Relaxed crystal structures

MgMo2O5 (Cmcm), relaxed in r2SCAN+U:
{"group": "Cmcm", "cell": {"a": 3.812, "b": 10.216, "c": 10.335}, "sites": [["Mg", "4c", 0, 0.1883, 0.25], ["Mo", "8f", 0, 0.1332, 0.5689], ["O", "4c", 0, 0.7693, 0.25], ["O", "8f", 0, 0.0448, 0.1152], ["O", "8f", 0, 0.3113, 0.0607]]}

MnMoO4 (P2/c), relaxed in r2SCANh:
{"group": "P2/c", "cell": {"a": 4.773, "b": 5.744, "c": 4.932, "beta": 90.55}, "sites": [["Mn", "2e", 0, 0.1874, 0.25], ["Mo", "2f", 0.5, 0.6873, 0.25], ["O", "4g", 0.2481, 0.124, 0.6008], ["O", "4g", 0.2864, 0.3964, 0.0535]]}
